Relaxed structures from a DFT study of an adatom of Bi on free-standing monolayer InSe

They can include metastable forms and reference structures, such as a clean host or a free molecule. Learned potentials proposed many of the starting structures, and made any amorphous part.

A slab (BiIn72Se72, net moment 1 μB), relaxed in HSE06:
145
Lattice="24.2335 0 0 -12.1167 20.9868 0 0 0 21" pbc="T T F"
Se -0.004 2.349 6.633
Se 4.033 2.338 6.643
Se 8.074 2.335 6.641
Se 12.112 2.335 6.644
Se 20.188 2.349 6.639
Se 2.015 5.837 6.645
Se 6.053 5.834 6.641
Se 10.092 5.833 6.641
Se 14.132 5.833 6.644
Se 18.17 5.834 6.649
Se -4.043 9.331 6.65
Se -0.006 9.332 6.647
Se 4.032 9.332 6.645
Se 8.071 9.331 6.641
Se 12.113 9.33 6.641
Se 16.153 9.33 6.646
Se -6.062 12.829 6.65
Se -2.025 12.829 6.649
Se 2.013 12.829 6.647
Se 6.051 12.827 6.645
Se 10.09 12.828 6.643
Se 14.141 12.823 6.638
Se -4.044 16.325 6.649
Se -0.005 16.326 6.65
Se 8.062 16.319 6.634
Se 12.133 16.316 6.634
Se -10.082 19.811 6.633
Se -6.054 19.818 6.637
Se -2.023 19.822 6.646
Se 2.014 19.824 6.649
Se 6.041 19.818 6.64
Se 16.152 2.334 6.654
Se -2.025 5.833 6.654
Se -8.091 16.331 6.672
Se 4.034 16.327 6.654
Se 10.091 19.826 6.689
In 0.032 0.014 7.863
In 4.05 0.003 7.9
In 8.074 0.003 7.897
In 12.109 0.004 7.901
In 16.146 0.002 7.905
In 20.162 0.019 7.897
In 2.019 3.506 7.898
In 6.056 3.502 7.894
In 10.092 3.502 7.896
In 14.128 3.503 7.9
In 18.169 3.506 7.906
In 22.208 3.5 7.902
In -0.003 7.002 7.901
In 4.036 7 7.898
In 8.073 6.999 7.895
In 12.111 6.999 7.896
In 16.149 7 7.901
In 20.187 7.001 7.904
In -2.024 10.498 7.903
In 2.014 10.497 7.901
In 6.054 10.494 7.898
In 10.092 10.494 7.894
In 14.132 10.496 7.897
In 18.17 10.497 7.902
In -4.044 13.994 7.904
In -0.006 13.994 7.903
In 4.032 13.991 7.902
In 8.071 13.989 7.898
In 12.12 13.981 7.9
In 16.15 13.989 7.906
In -6.059 17.495 7.906
In -2.025 17.492 7.902
In 2.012 17.493 7.905
In 6.054 17.493 7.902
In 10.101 17.457 7.864
In 14.124 17.497 7.928
In 8.072 0.004 10.696
In 12.104 0.004 10.7
In 16.132 0.004 10.706
In 0.125 0.052 10.654
In 20.09 0.059 10.706
In 2.023 3.513 10.699
In 6.056 3.504 10.693
In 10.09 3.503 10.695
In 14.124 3.505 10.699
In 18.16 3.517 10.706
In 22.206 3.497 10.703
In -0.004 7.002 10.7
In 4.038 7.001 10.697
In 8.072 6.999 10.695
In 12.109 7 10.695
In 16.146 7.005 10.7
In 20.187 7.002 10.704
In -2.025 10.498 10.702
In 2.014 10.497 10.7
In 6.054 10.493 10.697
In 10.091 10.493 10.693
In 14.13 10.497 10.696
In 18.169 10.498 10.702
In -4.045 13.995 10.704
In -0.007 13.994 10.702
In 4.032 13.992 10.7
In 8.067 13.982 10.699
In 12.118 14.004 10.705
In 16.148 13.992 10.704
In 10.114 17.357 10.656
In -6.062 17.496 10.704
In -2.026 17.493 10.702
In 2.011 17.493 10.704
In 6.055 17.497 10.703
In 14.113 17.503 10.738
In -8.089 20.98 10.705
Se 10.135 19.801 11.776
Se 4.038 2.339 11.945
Se 8.072 2.337 11.948
Se 10.091 5.834 11.949
Se 12.11 9.331 11.948
Se 10.091 12.823 11.945
Se 0.001 2.339 11.96
Se 12.108 2.337 11.953
Se 16.144 2.339 11.954
Se 20.178 2.363 11.981
Se -2.024 5.83 11.951
Se 2.017 5.839 11.955
Se 6.055 5.834 11.951
Se 14.127 5.836 11.953
Se 18.165 5.845 11.96
Se -4.044 9.332 11.956
Se -0.005 9.332 11.956
Se 4.034 9.331 11.952
Se 8.072 9.329 11.951
Se 16.148 9.333 11.954
Se -6.064 12.829 11.958
Se -2.025 12.829 11.957
Se 2.013 12.828 11.956
Se 6.05 12.824 11.955
Se 14.131 12.823 11.956
Se -8.084 16.327 11.955
Se -4.044 16.326 11.958
Se -0.007 16.326 11.956
Se 4.036 16.326 11.951
Se 8.071 16.319 11.961
Se 12.11 16.32 12.011
Se -10.099 19.829 12.013
Se -6.059 19.828 11.955
Se -2.028 19.825 11.954
Se 2.001 19.823 11.96
Se 6.022 19.819 11.982
Bi 10.821 19.397 14.367

A slab (BiIn72Se72, net moment 3 μB), relaxed in HSE06:
145
Lattice="24.2335 0 0 -12.1167 20.9868 0 0 0 21" pbc="T T F"
Se -0.002 2.334 6.263
Se 4.038 2.331 6.263
Se 8.077 2.331 6.262
Se 12.116 2.332 6.262
Se 16.156 2.334 6.261
Se 20.194 2.329 6.271
Se -2.021 5.829 6.266
Se 2.018 5.83 6.263
Se 6.057 5.83 6.262
Se 10.097 5.83 6.262
Se 14.136 5.83 6.263
Se 18.175 5.829 6.265
Se -4.04 9.327 6.265
Se -0.001 9.327 6.265
Se 4.037 9.327 6.263
Se 8.077 9.328 6.262
Se 12.117 9.327 6.263
Se 16.155 9.328 6.264
Se -6.059 12.825 6.265
Se -2.02 12.825 6.265
Se 2.019 12.826 6.265
Se 6.055 12.825 6.262
Se 10.099 12.825 6.261
Se 14.135 12.826 6.265
Se -8.079 16.323 6.266
Se -4.04 16.323 6.265
Se 0 16.323 6.266
Se 4.041 16.324 6.27
Se 8.077 16.325 6.271
Se 12.114 16.324 6.27
Se -10.097 19.819 6.263
Se -6.059 19.82 6.263
Se -2.021 19.82 6.263
Se 2.017 19.819 6.262
Se 6.059 19.82 6.271
Se 10.095 19.82 6.272
In 0.003 0.002 7.516
In 4.038 0 7.517
In 8.077 0 7.516
In 12.116 0 7.516
In 16.151 0.002 7.515
In 20.194 -0.002 7.527
In -2.02 3.497 7.52
In 2.019 3.498 7.517
In 6.058 3.498 7.516
In 10.097 3.498 7.515
In 14.136 3.498 7.516
In 18.174 3.497 7.52
In -4.04 6.996 7.519
In -0.001 6.995 7.518
In 4.038 6.995 7.516
In 8.077 6.995 7.515
In 12.116 6.995 7.516
In 16.155 6.995 7.518
In -6.059 10.493 7.519
In -2.02 10.493 7.519
In 2.019 10.493 7.518
In 6.057 10.493 7.516
In 10.097 10.493 7.516
In 14.136 10.493 7.518
In -8.078 13.991 7.519
In -4.04 13.991 7.519
In -0.001 13.991 7.519
In 4.039 13.991 7.52
In 8.077 13.987 7.515
In 12.115 13.991 7.52
In -10.098 17.49 7.52
In -6.059 17.489 7.518
In -2.02 17.489 7.518
In 2.019 17.489 7.52
In 6.059 17.489 7.526
In 10.095 17.49 7.527
In 0.001 0.001 10.316
In 4.039 0 10.316
In 8.077 0 10.316
In 12.115 0 10.315
In 16.152 0.002 10.314
In 20.194 0 10.327
In -2.019 3.498 10.32
In 2.019 3.498 10.316
In 6.058 3.498 10.315
In 10.096 3.498 10.314
In 14.135 3.498 10.315
In 18.173 3.498 10.319
In -4.04 6.995 10.318
In 0 6.995 10.317
In 4.038 6.995 10.315
In 8.077 6.995 10.314
In 12.116 6.995 10.315
In 16.155 6.995 10.317
In -6.059 10.493 10.318
In -2.02 10.493 10.318
In 2.019 10.493 10.317
In 6.057 10.492 10.315
In 10.097 10.492 10.315
In 14.135 10.493 10.317
In -8.078 13.991 10.318
In -4.04 13.991 10.318
In -0.001 13.991 10.318
In 4.039 13.99 10.319
In 8.077 13.988 10.314
In 12.115 13.99 10.319
In -10.098 17.49 10.32
In -6.059 17.489 10.317
In -2.02 17.489 10.317
In 2.018 17.49 10.319
In 6.057 17.489 10.326
In 10.097 17.489 10.327
Se 0.001 2.332 11.571
Se 4.039 2.332 11.569
Se 8.077 2.332 11.569
Se 12.115 2.332 11.568
Se 16.152 2.332 11.57
Se 20.194 2.334 11.575
Se -2.02 5.83 11.572
Se 2.019 5.83 11.57
Se 6.058 5.829 11.569
Se 10.096 5.829 11.568
Se 14.135 5.83 11.569
Se 18.174 5.83 11.571
Se -4.04 9.327 11.571
Se -0.001 9.327 11.571
Se 4.038 9.326 11.57
Se 8.077 9.327 11.568
Se 12.116 9.326 11.569
Se 16.155 9.327 11.571
Se -6.059 12.825 11.572
Se -2.02 12.825 11.572
Se 2.019 12.824 11.571
Se 6.058 12.822 11.57
Se 10.096 12.822 11.57
Se 14.136 12.824 11.571
Se -8.078 16.323 11.572
Se -4.04 16.323 11.571
Se -0.001 16.323 11.571
Se 4.036 16.322 11.575
Se 8.077 16.317 11.58
Se 12.118 16.322 11.575
Se -10.096 19.822 11.571
Se -6.059 19.821 11.57
Se -2.021 19.821 11.57
Se 2.017 19.822 11.57
Se 6.053 19.823 11.58
Se 10.1 19.823 11.581
Bi 8.048 18.631 14.739

A slab (BiIn72Se72, charge -1, net moment 2 μB), relaxed in HSE06:
145
Lattice="24.2335 0 0 -12.1167 20.9868 0 0 0 21" pbc="T T F"
Se -0.001 2.334 6.268
Se 4.039 2.332 6.269
Se 8.078 2.332 6.268
Se 12.117 2.332 6.269
Se 16.156 2.334 6.269
Se 20.195 2.329 6.276
Se -2.02 5.829 6.271
Se 2.019 5.83 6.269
Se 6.058 5.83 6.268
Se 10.098 5.83 6.268
Se 14.137 5.83 6.269
Se 18.176 5.829 6.271
Se -4.039 9.328 6.271
Se 0 9.328 6.271
Se 4.038 9.328 6.269
Se 8.078 9.328 6.269
Se 12.117 9.328 6.269
Se 16.156 9.328 6.271
Se -6.058 12.825 6.271
Se -2.019 12.825 6.271
Se 2.02 12.826 6.271
Se 6.056 12.825 6.268
Se 10.1 12.825 6.268
Se 14.136 12.826 6.271
Se -8.078 16.323 6.271
Se -4.039 16.323 6.27
Se 0.001 16.323 6.271
Se 4.041 16.324 6.276
Se 8.078 16.324 6.277
Se 12.115 16.324 6.276
Se -10.095 19.819 6.268
Se -6.058 19.82 6.269
Se -2.019 19.82 6.269
Se 2.018 19.819 6.269
Se 6.06 19.82 6.277
Se 10.096 19.82 6.277
In 0.003 0.002 7.522
In 4.039 0 7.523
In 8.078 0 7.523
In 12.117 0 7.523
In 16.153 0.002 7.523
In 20.195 -0.001 7.533
In -2.019 3.498 7.526
In 2.02 3.498 7.522
In 6.059 3.498 7.522
In 10.097 3.498 7.522
In 14.136 3.498 7.523
In 18.175 3.498 7.526
In -4.039 6.996 7.525
In 0 6.996 7.524
In 4.039 6.996 7.523
In 8.078 6.996 7.522
In 12.117 6.996 7.523
In 16.156 6.996 7.524
In -6.058 10.494 7.524
In -2.02 10.494 7.524
In 2.02 10.493 7.524
In 6.058 10.493 7.523
In 10.098 10.493 7.523
In 14.136 10.493 7.524
In -8.077 13.991 7.525
In -4.039 13.991 7.524
In 0 13.991 7.525
In 4.039 13.991 7.526
In 8.078 13.987 7.523
In 12.117 13.991 7.526
In -10.097 17.49 7.526
In -6.058 17.489 7.524
In -2.019 17.489 7.524
In 2.019 17.49 7.526
In 6.059 17.49 7.532
In 10.097 17.49 7.532
In 0.002 0.001 10.325
In 4.041 0 10.324
In 8.078 0 10.324
In 12.115 0 10.324
In 16.153 0.001 10.325
In 20.195 0.001 10.336
In -2.018 3.498 10.328
In 2.02 3.499 10.324
In 6.059 3.498 10.323
In 10.097 3.498 10.323
In 14.136 3.499 10.325
In 18.174 3.498 10.328
In -4.039 6.996 10.327
In 0 6.996 10.326
In 4.039 6.996 10.324
In 8.078 6.995 10.323
In 12.117 6.996 10.324
In 16.155 6.996 10.326
In -6.058 10.493 10.326
In -2.019 10.493 10.326
In 2.02 10.493 10.326
In 6.058 10.492 10.324
In 10.098 10.492 10.324
In 14.136 10.493 10.326
In -8.078 13.991 10.327
In -4.039 13.991 10.326
In 0 13.991 10.327
In 4.04 13.99 10.328
In 8.078 13.989 10.325
In 12.116 13.99 10.328
In -10.097 17.49 10.328
In -6.058 17.489 10.326
In -2.02 17.489 10.326
In 2.019 17.49 10.328
In 6.058 17.489 10.335
In 10.098 17.489 10.335
Se 0.003 2.334 11.579
Se 4.04 2.332 11.577
Se 8.078 2.332 11.577
Se 12.116 2.332 11.577
Se 16.153 2.334 11.579
Se 20.195 2.335 11.584
Se -2.019 5.83 11.58
Se 2.02 5.831 11.579
Se 6.059 5.83 11.577
Se 10.097 5.83 11.577
Se 14.136 5.831 11.579
Se 18.175 5.83 11.58
Se -4.039 9.328 11.58
Se 0 9.327 11.579
Se 4.039 9.327 11.579
Se 8.078 9.327 11.577
Se 12.117 9.327 11.579
Se 16.156 9.328 11.579
Se -6.058 12.825 11.58
Se -2.02 12.825 11.58
Se 2.019 12.825 11.58
Se 6.058 12.822 11.579
Se 10.098 12.822 11.579
Se 14.137 12.825 11.58
Se -8.077 16.323 11.58
Se -4.039 16.323 11.579
Se -0.001 16.323 11.58
Se 4.037 16.322 11.583
Se 8.078 16.32 11.59
Se 12.119 16.322 11.583
Se -10.094 19.822 11.579
Se -6.057 19.821 11.579
Se -2.02 19.821 11.579
Se 2.017 19.822 11.58
Se 6.056 19.822 11.59
Se 10.1 19.823 11.59
Bi 8.084 18.655 14.732

A slab (BiIn72Se72, charge -1), relaxed in HSE06:
145
Lattice="24.2335 0 0 -12.1167 20.9868 0 0 0 21" pbc="T T F"
Se 16.151 2.422 6.718
Se 1.94 19.766 6.693
Se 8.045 2.325 6.846
Se 12.097 2.33 6.81
Se 10.072 5.832 6.812
Se 14.119 5.879 6.791
Se 8.052 9.325 6.831
Se 12.108 9.351 6.801
Se 16.164 9.355 6.829
Se 6.019 12.811 6.842
Se 10.099 12.84 6.819
Se 14.145 12.841 6.84
Se 12.136 16.32 6.833
Se -0.042 2.299 6.937
Se 3.998 2.318 6.907
Se -2.038 5.788 6.919
Se 1.987 5.799 6.9
Se 6.024 5.815 6.857
Se 18.177 5.849 6.852
Se -4.027 9.331 6.872
Se -0.007 9.309 6.895
Se 4.011 9.307 6.873
Se -6.042 12.838 6.86
Se -2.002 12.828 6.884
Se 2.029 12.828 6.898
Se -8.074 16.336 6.881
Se -4.029 16.327 6.867
Se 0.021 16.315 6.882
Se 8 16.348 6.946
Se -10.124 19.821 6.909
Se -6.075 19.825 6.882
Se -2.039 19.82 6.855
Se 20.15 2.277 6.953
Se 4.121 16.361 7.024
Se 5.981 19.8 6.953
Se 10.038 19.816 7.051
In 15.972 0.083 8.046
In 14.143 3.521 8.017
In 8.077 0.001 8.118
In 6.039 3.487 8.121
In 10.088 3.495 8.067
In 18.118 3.502 8.12
In 4.013 6.978 8.129
In 8.059 6.991 8.081
In 12.097 7.015 8.05
In 16.142 7.012 8.071
In 20.177 6.997 8.133
In -6.055 10.501 8.106
In -2.019 10.498 8.138
In 2.011 10.492 8.14
In 6.04 10.491 8.102
In 10.085 10.504 8.062
In 14.128 10.5 8.073
In -8.071 13.993 8.109
In -4.025 13.999 8.124
In 0.014 13.999 8.148
In 8.053 13.968 8.086
In 12.114 13.997 8.094
In 10.094 17.406 8.139
In -6.045 17.491 8.128
In -2 17.493 8.116
In 2.031 17.542 8.12
In 14.123 17.481 8.137
In 0.036 20.968 8.056
In 22.153 3.45 8.188
In 1.974 3.474 8.171
In -0.026 6.975 8.156
In 4.049 13.993 8.17
In -8.095 20.97 8.155
In 12.099 20.965 8.216
In 7.957 20.948 8.323
In 6.084 17.585 8.385
In 16.356 0.146 10.833
In 14.109 3.557 10.815
In 12.092 7.021 10.847
In 8.132 0.002 10.915
In 12.254 0.001 10.862
In 6.049 3.487 10.919
In 10.092 3.494 10.864
In 18.094 3.588 10.934
In 4.017 6.979 10.926
In 8.065 6.985 10.879
In 16.124 7.038 10.87
In 20.18 7.012 10.93
In -6.053 10.507 10.906
In -2.012 10.511 10.936
In 2.012 10.489 10.94
In 6.047 10.48 10.902
In 10.094 10.484 10.858
In 14.127 10.501 10.871
In 8.07 13.942 10.872
In -8.06 13.989 10.907
In -4.012 14.007 10.923
In 0.036 14.019 10.946
In 12.126 13.978 10.899
In 10.147 17.341 10.92
In -10.081 17.47 10.942
In -6.017 17.491 10.925
In -1.965 17.506 10.914
In 2.11 17.557 10.923
In 0.09 0.008 11.017
In 19.251 0.103 11.019
In 22.116 3.416 10.985
In 1.978 3.482 10.972
In -0.035 6.971 10.954
In 4.066 13.988 10.965
In -8.047 20.97 10.955
In 6.219 17.57 11.257
Se 9.996 19.809 11.842
Se 12.124 2.349 12.088
Se 10.093 5.83 12.115
Se 14.095 5.883 12.106
Se 8.082 9.313 12.128
Se 12.108 9.334 12.122
Se 16.142 9.36 12.14
Se 10.113 12.784 12.127
Se 14.151 12.815 12.145
Se -1.931 19.85 12.132
Se 2.198 19.905 12.121
Se 4.035 2.326 12.191
Se 8.087 2.34 12.156
Se 20.045 2.371 12.235
Se 16.051 2.467 12.157
Se -2.061 5.803 12.189
Se 2.004 5.824 12.203
Se 6.056 5.824 12.161
Se 18.126 5.923 12.175
Se -0.01 9.317 12.191
Se 4.036 9.309 12.174
Se -4.039 9.353 12.177
Se -6.039 12.836 12.165
Se -1.998 12.847 12.185
Se 2.026 12.813 12.204
Se 6.077 12.779 12.188
Se -8.037 16.315 12.17
Se -3.992 16.338 12.174
Se 4.058 16.31 12.22
Se 12.183 16.27 12.221
Se 0.064 16.367 12.167
Se -10.032 19.784 12.248
Se -6.002 19.821 12.183
Se -0.034 2.333 12.26
Se 8.222 16.147 12.271
Se 6.666 19.5 13.099
Bi 9.029 19.175 14.307

A slab (BiIn72Se72, charge +2, net moment 1 μB), relaxed in rev-vdW-DF2:
145
Lattice="24.2958 0 0 -12.1479 21.0408 0 0 0 21" pbc="T T F"
Se 0.001 2.456 6.899
Se 10.062 19.828 6.949
Se -8.06 16.332 7.03
Se 8.061 16.331 7.025
Se 12.15 16.301 6.962
Se -10.059 19.827 6.952
Se 4.061 2.349 7.069
Se 8.104 2.335 7.084
Se 12.148 2.334 7.084
Se 16.192 2.336 7.081
Se 20.236 2.35 7.065
Se 6.076 5.843 7.067
Se 10.124 5.837 7.072
Se 14.172 5.838 7.072
Se 18.221 5.844 7.066
Se -2.031 5.873 7.05
Se 2.032 5.872 7.051
Se 8.093 9.342 7.062
Se 12.149 9.338 7.061
Se 16.203 9.343 7.063
Se -4.049 9.356 7.062
Se 0 9.369 7.053
Se 4.049 9.356 7.061
Se -6.064 12.85 7.063
Se 6.064 12.849 7.06
Se 10.113 12.834 7.057
Se 14.185 12.834 7.058
Se -2.023 12.865 7.065
Se 2.023 12.865 7.064
Se -4.041 16.367 7.074
Se 0 16.372 7.077
Se 4.041 16.366 7.07
Se -6.054 19.871 7.097
Se -2.024 19.874 7.087
Se 2.023 19.874 7.085
Se 6.055 19.871 7.091
In 0.001 0.05 7.949
In 10.125 17.47 8.212
In 14.172 17.47 8.217
In 4.049 0.002 8.29
In 20.247 0.002 8.283
In -2.021 3.539 8.302
In 2.021 3.539 8.304
In 0 7.042 8.339
In 8.087 13.995 8.346
In 12.148 13.977 8.322
In 16.21 13.995 8.35
In 8.127 0.013 8.388
In 12.148 0.004 8.38
In 16.169 0.013 8.383
In 6.101 3.525 8.368
In 10.133 3.512 8.375
In 14.164 3.512 8.373
In 18.195 3.526 8.365
In 4.062 7.03 8.356
In 8.106 7.011 8.361
In 12.148 7.006 8.362
In 16.191 7.012 8.36
In 20.235 7.03 8.355
In -2.025 10.529 8.354
In 2.025 10.529 8.353
In 6.074 10.512 8.357
In 10.122 10.49 8.353
In 14.175 10.49 8.354
In 18.223 10.513 8.359
In -4.043 14.022 8.361
In 0 14.029 8.361
In 4.044 14.021 8.357
In -6.06 17.514 8.358
In -2.018 17.534 8.375
In 2.019 17.534 8.373
In 6.061 17.514 8.352
In 0.001 0.227 10.729
In 10.137 17.316 11.016
In 14.16 17.317 11.02
In 4.23 0.138 11.12
In 20.066 0.139 11.114
In -2.041 3.554 11.119
In 2.041 3.555 11.121
In 0 7.043 11.146
In 12.148 13.931 11.141
In 8.139 0.017 11.198
In 12.148 0.005 11.191
In 16.158 0.017 11.194
In 10.135 3.516 11.185
In 14.161 3.516 11.184
In 6.12 3.552 11.179
In 18.176 3.552 11.176
In -4.059 7.032 11.163
In 4.06 7.032 11.164
In 8.109 7.019 11.171
In 12.148 7.007 11.172
In 16.187 7.019 11.17
In -2.024 10.53 11.163
In 2.025 10.53 11.162
In 6.073 10.513 11.167
In 10.121 10.486 11.162
In 14.176 10.486 11.163
In 18.223 10.513 11.168
In -4.045 14.026 11.17
In 0 14.029 11.17
In 4.046 14.026 11.167
In 8.087 13.988 11.158
In 16.21 13.988 11.162
In -6.07 17.525 11.163
In -2.021 17.533 11.184
In 2.023 17.533 11.181
In 6.07 17.525 11.157
Se -10.236 19.849 12.143
Se 10.235 19.849 12.14
Se 0 2.291 12.373
Se -2.017 5.847 12.44
Se 2.017 5.848 12.441
Se 12.147 16.321 12.43
Se -8.126 16.365 12.44
Se 8.126 16.366 12.434
Se 8.102 2.349 12.488
Se 12.149 2.339 12.483
Se 16.195 2.348 12.485
Se 4.043 2.387 12.464
Se 20.253 2.386 12.46
Se 10.124 5.849 12.473
Se 14.173 5.849 12.472
Se 6.075 5.865 12.475
Se 18.222 5.864 12.473
Se 8.095 9.35 12.467
Se 12.148 9.345 12.465
Se 16.201 9.349 12.468
Se -4.044 9.356 12.462
Se 0.001 9.358 12.456
Se 4.045 9.357 12.462
Se 10.118 12.837 12.451
Se 14.177 12.836 12.453
Se -6.071 12.855 12.466
Se -2.025 12.863 12.463
Se 2.027 12.863 12.462
Se 6.072 12.856 12.463
Se -4.063 16.369 12.468
Se 0.001 16.364 12.473
Se 4.065 16.369 12.464
Se -6.08 19.873 12.474
Se -2.019 19.867 12.492
Se 2.022 19.867 12.489
Se 6.081 19.872 12.469
Bi 12.145 19.894 14.101

A slab (BiIn72Se72, charge +1, net moment 2 μB), relaxed in rev-vdW-DF2:
145
Lattice="24.2958 0 0 -12.1479 21.0408 0 0 0 21" pbc="T T F"
Se 0.009 2.378 6.647
Se 20.238 2.378 6.648
Se 8.068 16.338 6.648
Se 12.178 16.338 6.648
Se -10.084 19.859 6.647
Se 6.035 19.859 6.648
Se 4.054 2.341 6.702
Se 8.101 2.339 6.7
Se 12.145 2.339 6.699
Se 16.192 2.341 6.701
Se 6.075 5.847 6.7
Se 10.123 5.845 6.701
Se 14.17 5.847 6.699
Se -2.025 5.856 6.697
Se 2.029 5.855 6.697
Se 18.217 5.855 6.696
Se 8.097 9.349 6.7
Se 12.148 9.349 6.699
Se -4.05 9.356 6.698
Se 0 9.355 6.699
Se 4.048 9.352 6.7
Se 16.198 9.352 6.7
Se 6.068 12.85 6.697
Se 14.178 12.85 6.696
Se -6.071 12.857 6.698
Se -2.025 12.859 6.699
Se 2.021 12.857 6.699
Se 10.123 12.852 6.702
Se -8.089 16.36 6.697
Se -4.046 16.363 6.698
Se -0.004 16.363 6.699
Se 4.039 16.36 6.697
Se -6.064 19.871 6.696
Se -2.025 19.871 6.7
Se 2.014 19.871 6.696
Se 10.123 19.872 6.686
In 0.045 0.026 7.863
In 20.202 0.026 7.864
In 10.123 17.483 7.864
In 4.068 0.001 7.978
In 8.106 0.004 7.991
In 12.14 0.004 7.991
In 16.178 0.001 7.978
In -2.025 3.515 7.958
In 2.035 3.523 7.979
In 6.085 3.513 7.991
In 10.123 3.51 7.992
In 14.161 3.513 7.99
In 18.211 3.523 7.978
In -4.054 7.023 7.987
In 0.004 7.023 7.987
In 4.056 7.019 7.991
In 8.101 7.012 7.992
In 12.145 7.012 7.992
In 16.189 7.019 7.99
In -6.074 10.521 7.991
In -2.025 10.523 7.99
In 2.024 10.521 7.992
In 6.073 10.512 7.992
In 10.123 10.508 7.991
In 14.173 10.512 7.991
In -8.093 14.018 7.987
In -4.047 14.026 7.99
In -0.003 14.026 7.991
In 4.043 14.019 7.988
In 8.09 14.011 7.979
In 12.156 14.011 7.978
In -10.116 17.53 7.958
In -6.064 17.534 7.987
In -2.025 17.534 7.992
In 2.014 17.534 7.987
In 6.066 17.53 7.958
In 0.206 0.12 10.66
In 20.04 0.12 10.66
In 10.123 17.296 10.66
In 4.087 0.005 10.791
In 8.108 0.005 10.798
In 12.138 0.005 10.798
In 16.159 0.006 10.79
In -2.025 3.512 10.767
In 2.047 3.537 10.791
In 6.088 3.515 10.798
In 10.123 3.51 10.8
In 14.158 3.515 10.797
In 18.198 3.537 10.79
In -4.053 7.021 10.793
In 0.002 7.021 10.794
In 4.058 7.02 10.799
In 8.101 7.012 10.8
In 12.145 7.012 10.8
In 16.188 7.02 10.798
In -6.074 10.521 10.799
In -2.025 10.523 10.798
In 2.024 10.521 10.8
In 6.073 10.51 10.799
In 10.123 10.504 10.798
In 14.173 10.51 10.798
In -8.094 14.021 10.793
In -4.048 14.026 10.797
In -0.002 14.026 10.798
In 4.044 14.021 10.794
In 8.084 13.993 10.791
In 12.162 13.992 10.791
In -10.119 17.532 10.767
In -6.066 17.533 10.793
In -2.025 17.533 10.799
In 2.016 17.533 10.794
In 6.069 17.532 10.767
Se 10.123 19.873 11.655
Se 0.002 2.342 12.076
Se 4.051 2.339 12.081
Se 8.1 2.338 12.093
Se 12.146 2.338 12.093
Se 16.194 2.34 12.08
Se 20.242 2.342 12.076
Se -2.025 5.831 12.073
Se 6.075 5.846 12.093
Se 10.123 5.845 12.093
Se 14.171 5.846 12.093
Se 2.026 5.853 12.091
Se 18.219 5.853 12.091
Se 8.098 9.35 12.093
Se 12.148 9.35 12.093
Se -4.048 9.351 12.09
Se -0.002 9.351 12.09
Se 4.047 9.353 12.093
Se 16.198 9.353 12.093
Se -6.074 12.86 12.09
Se -2.025 12.859 12.09
Se 2.024 12.86 12.09
Se 6.068 12.853 12.092
Se 10.123 12.856 12.081
Se 14.179 12.852 12.091
Se -8.111 16.372 12.072
Se -4.051 16.364 12.09
Se 0.001 16.364 12.09
Se 4.06 16.372 12.073
Se 8.097 16.361 12.077
Se 12.149 16.361 12.076
Se -10.119 19.873 12.076
Se -6.066 19.87 12.091
Se -2.025 19.87 12.093
Se 2.016 19.87 12.091
Se 6.069 19.873 12.076
Bi 10.126 19.873 14.353
